Relaxed point defects in InLiMgTe3 (Cc)

Each is one defect in a periodic cell, named by the atoms that it adds and removes. Nearby atoms may have rearranged, and its site needn't be the most stable one. Unless it was free, the lattice is the bulk crystal's, which may come from another functional.

Mg in place of one Li atom (In16Li15Mg17Te48, charge +1), relaxed in r2SCAN:
96
Lattice="0 -15.7879 0 -13.7204 -7.894 -0.0246 0.0251 -7.894 -14.9215" pbc="T T T"
Mg -11.41 -28.915 -14.895
Mg -9.134 -24.967 -14.892
Li -4.546 -24.954 -14.87
Li -11.402 -21.014 -14.883
Mg -2.352 -21.029 -14.889
Mg -9.173 -17.146 -14.893
Li -4.549 -17.066 -14.872
In -0.003 -17.119 -14.918
Mg -2.317 -13.155 -14.899
Te -9.15 -25.02 -12.105
Te -6.841 -21.081 -12.11
Te -2.306 -21.06 -12.098
Te -11.404 -21.047 -12.142
Te -13.693 -17.149 -12.107
Te -9.153 -17.137 -12.105
Te -4.55 -17.097 -12.131
Te 0.02 -17.132 -12.083
Te -11.415 -13.156 -12.109
Te -6.833 -13.178 -12.099
Te -2.292 -13.182 -12.101
Te -4.544 -9.203 -12.13
Mg -9.182 -22.376 -11.176
In -13.671 -22.32 -11.24
In -6.805 -18.393 -11.227
Mg -2.333 -18.42 -11.158
Mg -9.141 -14.514 -11.172
In -6.806 -10.48 -11.222
Mg -2.334 -10.549 -11.161
In -0.014 -6.575 -11.207
Li -11.408 -26.332 -11.143
Li -4.56 -22.417 -11.14
Li -11.404 -18.48 -11.144
Li -4.546 -14.524 -11.14
Te -11.41 -26.331 -8.407
Te -4.551 -22.38 -8.398
Te -13.705 -22.342 -8.385
Te -9.161 -22.35 -8.375
Te -11.41 -18.434 -8.404
Te -6.846 -18.393 -8.376
Te -2.302 -18.403 -8.363
Te -9.164 -14.453 -8.384
Te -4.555 -14.486 -8.398
Te -13.697 -14.444 -8.393
Te -6.845 -10.499 -8.374
Te -2.3 -10.507 -8.364
In -13.679 -25.04 -7.529
Mg -9.187 -24.988 -7.454
In -6.818 -21.09 -7.514
In -13.676 -17.149 -7.523
Mg -9.188 -17.095 -7.453
In -6.817 -13.193 -7.509
Li -11.416 -21.01 -7.426
Mg -2.333 -21.041 -7.442
Li -4.559 -17.062 -7.414
Li -11.412 -13.113 -7.417
Mg -2.332 -13.149 -7.446
Li -4.558 -9.167 -7.413
Te -13.71 -25.033 -4.667
Te -6.847 -21.081 -4.653
Te -11.411 -21.03 -4.67
Te -4.556 -17.094 -4.668
Te -11.419 -13.15 -4.676
Te -6.85 -13.188 -4.654
Te -4.56 -9.2 -4.668
Te -9.166 -17.121 -4.647
Te -2.313 -13.178 -4.634
Te -9.164 -9.239 -4.648
Te 0.007 -9.238 -4.642
Te -2.304 -5.285 -4.638
In -13.685 -22.335 -3.854
Mg -9.187 -22.386 -3.774
In -6.824 -18.386 -3.796
In -13.687 -14.44 -3.8
In -6.82 -10.499 -3.782
Li -11.426 -18.454 -3.72
Mg -2.337 -18.434 -3.719
Mg -9.19 -14.481 -3.728
Li -4.572 -14.521 -3.685
Li -11.424 -10.574 -3.706
Mg -2.335 -10.531 -3.727
Li -4.563 -6.624 -3.691
Te -11.425 -10.544 -0.96
Te -11.431 -18.407 -0.95
Te -6.856 -18.388 -0.93
Te -13.711 -14.454 -0.934
Te -9.174 -14.455 -0.922
Te -4.573 -14.486 -0.939
Te -0.027 -14.469 -0.921
Te -6.855 -10.504 -0.922
Te -2.318 -10.514 -0.918
Te -9.146 -6.582 -0.929
Te -4.577 -6.595 -0.941
Te -2.314 -2.613 -0.909
In -6.835 -13.194 -0.038
In -13.689 -9.299 -0.032
In -6.793 -5.261 -0.013

In in place of one Mg atom (In17Li16Mg15Te48, charge +1), relaxed in r2SCAN:
96
Lattice="0 -15.7879 0 -13.7204 -7.894 -0.0246 0.0251 -7.894 -14.9215" pbc="T T T"
Li -11.399 -28.901 -14.891
Mg -9.174 -24.977 -14.902
Li -4.573 -24.933 -14.855
Li -11.379 -20.993 -14.876
Mg -2.325 -21.041 -14.889
In -13.613 -17.112 -14.938
Mg -9.168 -17.103 -14.902
Li -4.545 -17.091 -14.853
In -6.855 -13.14 -14.925
In -2.304 -13.147 -14.895
Te -9.155 -25.016 -12.105
Te -6.837 -21.074 -12.105
Te -2.292 -21.072 -12.091
Te -11.398 -21.029 -12.139
Te -13.692 -17.128 -12.101
Te -9.15 -17.121 -12.106
Te -4.546 -17.101 -12.121
Te 0.014 -17.145 -12.079
Te -6.837 -13.177 -12.095
Te -2.291 -13.179 -12.071
Te -11.403 -13.146 -12.145
Te -4.557 -9.193 -12.123
In -13.614 -22.36 -11.226
Mg -9.172 -22.377 -11.175
In -6.816 -18.385 -11.225
Mg -2.336 -18.441 -11.153
Mg -9.19 -14.486 -11.174
In -13.668 -14.419 -11.237
In -6.819 -10.478 -11.217
Mg -2.331 -10.483 -11.155
Li -11.404 -26.364 -11.146
Li -4.553 -22.403 -11.135
Li -11.401 -18.457 -11.143
Li -4.579 -14.54 -11.132
Te -11.411 -26.322 -8.403
Te -4.553 -22.378 -8.391
Te -9.158 -22.346 -8.377
Te -11.409 -18.43 -8.403
Te -6.843 -18.389 -8.374
Te -2.302 -18.396 -8.356
Te -9.156 -14.451 -8.377
Te -4.547 -14.48 -8.397
Te -13.704 -14.442 -8.382
Te 0.01 -14.442 -8.361
Te -6.844 -10.494 -8.37
Te -2.298 -10.512 -8.364
In -13.676 -25.04 -7.517
Mg -9.188 -24.983 -7.451
In -6.818 -21.084 -7.51
In -13.674 -17.14 -7.523
Mg -9.185 -17.09 -7.455
In -6.817 -13.189 -7.508
Li -11.413 -21.007 -7.425
Mg -2.333 -21.039 -7.449
Li -4.558 -17.058 -7.406
Li -11.413 -13.113 -7.422
Mg -2.335 -13.145 -7.425
Li -4.557 -9.165 -7.406
Te -13.706 -25.022 -4.659
Te -11.417 -21.038 -4.678
Te -13.711 -17.132 -4.66
Te -9.166 -17.12 -4.65
Te -4.557 -17.087 -4.654
Te -6.848 -13.184 -4.653
Te -11.409 -13.142 -4.668
Te -4.56 -9.197 -4.656
Te -6.852 -21.077 -4.65
Te -2.304 -13.174 -4.628
Te -9.163 -9.227 -4.65
Te -2.315 -5.28 -4.634
In -13.689 -14.434 -3.851
In -13.681 -22.328 -3.795
In -6.83 -18.386 -3.792
Mg -2.328 -18.429 -3.757
In -6.829 -10.494 -3.779
Mg -9.192 -22.377 -3.736
Li -11.42 -18.461 -3.701
Mg -9.181 -14.486 -3.723
Li -4.566 -14.507 -3.682
Li -11.42 -10.56 -3.702
Mg -2.336 -10.534 -3.716
Li -4.566 -6.617 -3.71
Te -11.429 -18.412 -0.952
Te -11.424 -10.537 -0.955
Te -6.855 -18.378 -0.924
Te -13.701 -14.451 -0.934
Te -9.166 -14.452 -0.92
Te -4.567 -14.477 -0.938
Te -0.009 -14.446 -0.906
Te -6.857 -10.497 -0.921
Te -2.32 -10.507 -0.908
Te -9.153 -6.57 -0.925
Te -4.583 -6.591 -0.932
Te -2.311 -2.591 -0.903
In -13.707 -17.184 -0.026
In -6.83 -13.187 -0.034

Mg in place of one In atom (In15Li16Mg17Te48, charge -1), relaxed in r2SCAN:
96
Lattice="0 -15.7879 0 -13.7204 -7.894 -0.0246 0.0251 -7.894 -14.9215" pbc="T T T"
Li -11.398 -28.896 -14.851
Mg -9.183 -24.992 -14.911
Li -4.533 -24.951 -14.873
Li -11.404 -20.997 -14.892
In -13.663 -17.145 -14.911
Mg -9.189 -17.094 -14.906
Li -4.536 -17.062 -14.871
Mg -2.313 -13.138 -14.905
Mg -2.318 -21.036 -14.838
Te -13.698 -25.029 -12.123
Te -9.148 -25.008 -12.11
Te -6.839 -21.076 -12.11
Te -2.269 -21.074 -12.095
Te -11.4 -21.039 -12.142
Te -9.151 -17.113 -12.105
Te -4.544 -17.072 -12.124
Te -11.416 -13.159 -12.144
Te -6.819 -13.188 -12.107
Te -2.297 -13.182 -12.103
Te -4.538 -9.194 -12.123
Te 0.019 -9.21 -12.081
In -13.673 -22.333 -11.267
In -6.809 -18.373 -11.253
Mg -13.662 -14.417 -11.27
In -6.805 -10.489 -11.253
Li -11.401 -26.403 -11.186
Mg -9.179 -22.373 -11.191
Li -4.514 -22.38 -11.165
Mg -2.333 -18.483 -11.207
Li -11.44 -18.446 -11.169
Mg -9.227 -14.435 -11.225
Mg -2.276 -10.522 -11.2
Li -4.544 -14.51 -11.137
Te -11.41 -26.328 -8.423
Te -4.542 -22.371 -8.403
Te -13.704 -22.342 -8.404
Te -9.155 -22.347 -8.382
Te -11.425 -18.426 -8.409
Te -6.847 -18.392 -8.388
Te -2.299 -18.406 -8.382
Te -9.158 -14.451 -8.397
Te -4.547 -14.481 -8.39
Te -6.843 -10.499 -8.387
Te -2.285 -10.508 -8.383
Te 0.013 -6.541 -8.4
In -13.682 -25.04 -7.535
Mg -9.19 -24.993 -7.465
In -6.807 -21.086 -7.517
In -13.682 -17.081 -7.537
Mg -9.197 -17.092 -7.472
In -6.826 -13.195 -7.518
Mg -2.317 -13.134 -7.451
Mg -2.28 -5.272 -7.456
Li -11.419 -21.002 -7.433
Li -4.551 -17.067 -7.421
Li -11.444 -13.132 -7.438
Li -4.544 -9.168 -7.427
Te -13.71 -25.02 -4.675
Te -6.851 -21.075 -4.655
Te -11.423 -21.047 -4.684
Te -13.71 -17.133 -4.667
Te -9.159 -17.118 -4.659
Te -4.554 -17.094 -4.67
Te -6.85 -13.182 -4.654
Te -11.413 -13.146 -4.679
Te -9.158 -9.227 -4.657
Te -4.555 -9.201 -4.672
Te -2.294 -13.173 -4.645
Te -2.305 -5.276 -4.64
In -13.686 -22.335 -3.76
In -6.823 -18.381 -3.774
In -13.687 -14.443 -3.8
In -6.82 -10.489 -3.772
Mg -9.194 -22.374 -3.726
Li -11.425 -18.461 -3.704
Mg -2.325 -18.43 -3.708
Mg -9.193 -14.479 -3.721
Li -4.557 -14.511 -3.69
Li -11.424 -10.566 -3.7
Mg -2.324 -10.534 -3.711
Li -4.559 -6.619 -3.685
Te -11.429 -18.425 -0.96
Te -11.432 -10.525 -0.959
Te -6.857 -18.391 -0.917
Te -9.166 -14.455 -0.918
Te -4.557 -14.477 -0.948
Te 0 -14.448 -0.897
Te -6.86 -10.497 -0.915
Te -2.307 -10.511 -0.914
Te -9.168 -6.561 -0.928
Te -4.567 -6.586 -0.938
Te 0.002 -6.552 -0.912
Te -2.301 -2.61 -0.913
In -13.694 -17.14 -0.054
In -6.82 -13.198 -0.043
In -6.834 -5.301 -0.037

Li in place of one Mg atom (In16Li17Mg15Te48, charge -1), relaxed in r2SCAN:
96
Lattice="0 -15.7879 0 -13.7204 -7.894 -0.0246 0.0251 -7.894 -14.9215" pbc="T T T"
Li -11.413 -28.898 -14.887
Mg -9.185 -24.993 -14.929
Li -4.523 -24.98 -14.891
Li -11.448 -21.02 -14.9
Mg -2.314 -21.041 -14.918
Mg -9.187 -17.086 -14.929
Li -4.542 -17.024 -14.894
Li -2.333 -13.14 -14.896
Te -13.697 -25.013 -12.141
Te -9.153 -25.018 -12.118
Te -11.419 -21.053 -12.143
Te -6.844 -21.081 -12.118
Te -2.294 -21.069 -12.108
Te -9.158 -17.124 -12.117
Te -4.55 -17.09 -12.135
Te -6.846 -13.185 -12.127
Te -2.309 -13.177 -12.133
Te -11.412 -13.15 -12.138
Te -4.541 -9.205 -12.131
Te 0.015 -9.239 -12.121
In -13.679 -14.455 -11.262
In -6.809 -10.499 -11.255
Li -11.422 -26.352 -11.168
Mg -9.195 -22.376 -11.197
Li -4.553 -22.415 -11.155
Li -11.423 -18.471 -11.171
In -6.814 -18.383 -11.249
Mg -2.311 -18.42 -11.193
Mg -9.177 -14.479 -11.197
Li -4.538 -14.498 -11.16
In -0.01 -14.41 -11.245
Mg -2.315 -10.584 -11.196
Te -11.417 -26.325 -8.417
Te -9.16 -22.352 -8.388
Te -4.557 -22.373 -8.406
Te -13.703 -22.344 -8.393
Te -11.419 -18.428 -8.418
Te -6.852 -18.396 -8.386
Te -2.296 -18.406 -8.383
Te -9.162 -14.458 -8.388
Te -4.561 -14.485 -8.403
Te -6.85 -10.501 -8.387
Te -2.3 -10.505 -8.379
Te 0.01 -6.555 -8.378
In -13.683 -25.027 -7.518
Mg -9.192 -24.992 -7.457
In -6.824 -21.088 -7.503
In -13.688 -17.14 -7.515
Mg -9.194 -17.096 -7.455
In -6.823 -13.194 -7.507
Mg -2.324 -13.149 -7.46
Li -11.421 -21.01 -7.43
Mg -2.327 -21.042 -7.436
Li -4.558 -17.066 -7.422
Li -11.423 -13.116 -7.431
Li -4.558 -9.169 -7.422
Te -6.854 -21.079 -4.65
Te -11.422 -21.046 -4.684
Te -9.164 -17.123 -4.653
Te -4.56 -17.103 -4.678
Te -11.433 -13.156 -4.69
Te -2.306 -13.174 -4.65
Te -9.168 -9.228 -4.652
Te -4.558 -9.201 -4.676
Te 0.001 -17.133 -4.64
Te -6.858 -13.183 -4.648
Te 0.003 -9.237 -4.642
Te -2.297 -5.281 -4.645
In -13.691 -22.333 -3.783
In -6.822 -18.382 -3.761
In -6.823 -10.484 -3.773
Mg -9.199 -22.376 -3.712
Li -11.43 -18.465 -3.696
Mg -2.339 -18.435 -3.666
Mg -9.211 -14.479 -3.725
Li -4.563 -14.524 -3.687
In -13.69 -14.441 -3.732
Li -11.43 -10.578 -3.692
Mg -2.335 -10.537 -3.706
Li -4.561 -6.621 -3.659
Te -11.432 -18.436 -0.952
Te -13.714 -22.332 -0.934
Te -6.868 -18.4 -0.915
Te -4.572 -14.491 -0.937
Te -9.186 -14.45 -0.921
Te -11.431 -10.532 -0.946
Te -6.858 -10.494 -0.917
Te -2.311 -10.509 -0.908
Te -9.194 -6.554 -0.918
Te -4.535 -6.571 -0.938
Te -0.053 -6.53 -0.895
Te -2.319 -2.65 -0.904
In -13.689 -17.094 -0.088
In -6.839 -13.193 -0.06
In -6.797 -5.343 -0.089
In -0.023 -1.372 -0.078
